Relaxed surfaces of Rh3TlO6 (Cmcm)

Miller indices refer to the conventional cell with roughly a = 9.2 Å, b = 5.3 Å, c = 12.8 Å. A slab's termination, or an adsorbate's site, needn't be the most stable one. Unless it was free, the lattice is the bulk crystal's, which may come from another functional.

A (001) slab (24 O, 12 Rh and 4 Tl atoms), relaxed in r2SCAN:
40
Lattice="5.2841 0 0 0.0174 9.1624 0 0 0 27.1417" pbc="T T F"
Tl 1.792 3.044 7.492
O 0.9 1.55 9.39
O 3.515 3.052 9.407
O 0.9 4.551 9.381
O 0.883 7.634 9.394
O 3.52 0.01 9.46
O 3.523 6.102 9.461
Rh 0.017 6.112 10.348
Rh 2.648 1.52 10.412
Rh 0.008 3.053 10.405
Rh 2.646 4.589 10.403
Rh 2.632 7.64 10.352
Rh 0.027 9.154 10.358
O 4.426 1.517 11.345
O 4.411 4.6 11.339
O 4.414 7.625 11.312
O 1.753 0.004 11.368
O 1.757 3.049 11.373
O 1.774 6.119 11.357
Tl 0.884 1.537 13.584
Tl 3.535 6.118 13.558
O 1.76 0.019 15.803
O 4.407 1.537 15.785
O 1.763 3.044 15.83
O 4.404 4.585 15.774
O 1.792 6.098 15.797
O 4.408 7.63 15.769
Rh 5.28 0.007 16.739
Rh 0.014 6.101 16.73
Rh 2.659 7.635 16.737
Rh 2.65 1.531 16.794
Rh 5.266 3.059 16.79
Rh 2.66 4.573 16.784
O 0.873 1.521 17.681
O 3.516 3.052 17.748
O 0.887 4.591 17.681
O 0.882 7.634 17.734
O 3.551 6.132 17.752
O 3.55 9.132 17.76
Tl 4.443 7.625 19.649

A (001) slab (12 O, 6 Rh and 2 Tl atoms, net moment 1.1 μB), relaxed in r2SCAN with the first 7 atoms held:
20
Lattice="5.2841 0 0 2.6333 4.5812 0 0 0 24.9314" pbc="T T F"
Tl 3.517 3.054 11.361
O 4.395 1.537 13.59
O 1.772 3.053 13.571
O 4.388 4.567 13.571
Rh 0 0 14.546
Rh 2.633 1.523 14.546
Rh 5.285 3.058 14.546
O 3.521 0.004 7.252
O 6.159 1.53 7.252
O 3.515 3.057 7.269
Rh 5.281 0.006 8.167
Rh 2.635 1.525 8.167
Rh 5.282 3.057 8.167
O 4.395 1.537 9.152
O 1.766 3.055 9.154
O 4.389 4.573 9.154
O 3.531 0.018 15.559
O 6.142 1.529 15.559
O 3.526 3.039 15.555
Tl 4.401 1.526 17.39
